Relaxed structures from a DFT study of N on O's site in amorphous In-Zn oxide (In:Zn = 5:1)

They can include metastable forms and reference structures, such as a clean host or a free molecule. Learned potentials proposed many of the starting structures, and made any amorphous part.

A periodic cell (In60NO101Zn12, charge -1), relaxed in HSE06:
174
Lattice="13.3101 0 0 0 13.3101 0 0 0 13.3101" pbc="T T T"
O 1.969 4.739 0.078
O 4.4 7.235 0.052
O 12.054 12.69 0.152
In 2.53 8.679 0.312
In 12.712 10.544 0.41
O 6.692 0.341 0.481
In 5.681 2.215 0.55
In 9.906 2.468 0.504
O 2.829 12.544 0.451
O 3.625 2.055 0.628
O 0.463 1.941 0.727
Zn 11.162 6.643 0.731
In 7.945 5.07 0.772
O 7.912 8.789 0.774
In 5.718 8.709 0.864
O 9.618 12.002 0.964
In 0.049 3.914 1.113
In 3.645 5.582 1.226
O 7.679 3.075 1.323
O 1.097 9.958 1.421
In 2.126 0.952 1.452
O 3.954 9.563 1.64
In 9.42 10.085 1.63
O 9.492 6.04 1.797
O 11.289 3.43 1.915
In 8.014 13.045 1.897
O 9.833 1.08 2.139
O 6.68 6.086 2.051
O 2.516 7.286 2.062
In 2.933 11.298 2.104
In 11.296 12.81 2.096
O 11.835 10.809 2.378
O 12.012 6.736 2.559
O 7.683 11.137 2.624
In 8.017 7.581 2.724
O 1.277 12.551 2.659
O 5.378 1.955 2.766
O 0.908 4.758 2.811
O 6.052 8.625 2.985
O 4.163 4.888 3.091
In 0.771 6.835 3.119
O 9.676 8.732 3.11
In 10.723 5.018 3.238
O 2.07 1.976 3.353
In 7.452 2.732 3.368
In 0.295 10.43 3.48
O 4.452 11.973 3.487
O 12.12 0.429 3.74
O 7.512 0.695 3.749
In 3.739 8.393 3.684
In 10.883 2.125 3.805
In 3.882 2.999 3.833
In 6.005 5.617 3.945
O 2.339 10.109 3.889
In 6.248 10.564 3.976
O 9.261 3.522 4.107
In 5.358 0.365 4.193
In 11.212 8.016 4.27
O 13.21 8.509 4.279
In 0.852 0.15 4.438
In 0.806 3.444 4.399
O 12.077 3.82 4.532
O 6.266 3.741 4.723
O 7.657 6.81 4.684
O 2.15 6.958 4.769
O 10.666 6.1 5.038
O 4.821 6.929 5.027
O 9.697 11.793 5.039
O 4.676 9.696 5.196
O 13.122 11.599 5.244
In 3.3 11.271 5.437
O 6.361 12.302 5.42
O 10.106 1.16 5.52
O 4.461 1.749 5.533
O 2.594 3.79 5.527
In 8.297 13.301 5.639
O 0.401 1.8 5.668
O 2.427 13.116 5.708
Zn 6.296 8.013 5.774
O 7.224 9.741 5.833
In 11.386 12.708 5.811
O 10.096 8.534 5.993
In 3.493 5.619 6.075
Zn 9.224 3.028 6.154
Zn 11.798 4.955 6.267
In 8.987 6.598 6.338
In 1.477 8.093 6.32
In 9.182 10.35 6.41
In 2.267 1.778 6.729
O 7.696 1.796 6.674
In 5.856 2.834 6.682
O 1.964 10.097 6.702
Zn 13.264 10.502 6.998
O 8.267 4.693 7.132
O 10.89 3.425 7.157
O 5.083 4.684 7.21
O 12.979 8.402 7.225
In 6.233 11.033 7.181
Zn 12.378 1.994 7.386
O 7.191 7.312 7.449
O 13.215 5.404 7.48
O 2.859 6.959 7.461
O 11.319 10.784 7.474
O 4.343 11.775 7.517
O 8.152 12.009 7.459
O 11.886 0.144 7.674
O 10.477 6.548 7.956
In 10.965 8.665 7.99
N 0.726 2.496 8.331
O 3.116 1.06 8.421
In 6.575 5.53 8.477
O 9.057 9.502 8.452
In 2.607 10.834 8.546
Zn 7.774 1.403 8.638
In 9.806 4.597 8.646
O 5.82 1.758 8.651
In 13.145 6.918 8.847
Zn 13.203 4.065 8.975
O 0.526 10.976 8.989
In 4.677 13.282 9.046
In 7.324 8.437 9.225
O 6.6 10.392 9.23
In 12.006 12.035 9.218
O 3.951 9.458 9.283
In 3.53 7.456 9.366
In 8.557 11.403 9.538
O 8.722 2.863 9.623
O 1.471 7.951 9.559
O 5.683 7.144 9.801
O 8.603 0.191 9.874
In 1.808 1.719 9.875
O 11.252 3.735 9.916
O 8.38 5.616 9.858
O 12.024 8.46 9.905
O 3.214 12.045 10.147
Zn 5.064 2.711 10.246
O 5.861 4.461 10.165
O 13.231 5.451 10.446
O 10.58 10.995 10.474
In 10.251 1.814 10.588
O 11.591 0.22 10.74
O 5.747 12.599 10.664
O 3.277 2.749 10.839
In 0.793 9.333 10.835
In 4.82 10.601 10.824
O 3.2 6.124 10.935
O 8.529 8.577 11.006
In 7.665 3.92 11.132
In 10.612 8.894 11.328
O 1.241 0.526 11.442
Zn 8.664 6.684 11.484
In 7.29 0.222 11.748
In 11.383 4.787 11.688
In 5.143 5.925 11.689
O 6.454 2.244 11.769
O 0.162 10.984 11.844
O 8.291 11.555 11.751
In 1.305 6.035 11.868
O 2.805 9.975 11.909
In 2.086 11.989 11.934
O 10.517 6.803 12.129
In 10.262 12.294 12.192
O 11.53 2.615 12.347
O 7.165 5.819 12.341
O 5.822 9.704 12.349
Zn 7.712 9.816 12.331
O 9.324 0.967 12.384
In 12.834 1.007 12.392
O 0.9 7.945 12.511
Zn 3.171 3.353 12.608
O 9.299 4.112 12.559
O 4.849 4.375 13.225
O 10.871 9.656 13.23
O 12.56 5.397 13.261
